Relaxed crystal structures

KRhS2 (R-3m), relaxed in r2SCAN+rVV10:
{"group": "R-3m", "cell": {"a": 3.668, "c": 20.237}, "sites": [["K", "3a", 0, 0, 0], ["Rh", "3b", 0, 0, 0.5], ["S", "6c", 0, 0, 0.2234]]}

TlLuS2 (P63/mmc), relaxed in r2SCAN+rVV10:
{"group": "P6_3/mmc", "cell": {"a": 3.889, "c": 14.976}, "sites": [["Lu", "2a", 0, 0, 0], ["Tl", "2d", "1/3", "2/3", 0.75], ["S", "4f", "1/3", "2/3", 0.0981]]}

TlLuS2 (R3m), relaxed in r2SCAN+rVV10:
{"group": "R3m", "cell": {"a": 3.882, "c": 22.673}, "sites": [["Lu", "3a", 0, 0, 0], ["Tl", "3a", 0, 0, 0.1689], ["S", "3a", 0, 0, 0.3981], ["S", "3a", 0, 0, 0.6014]]}
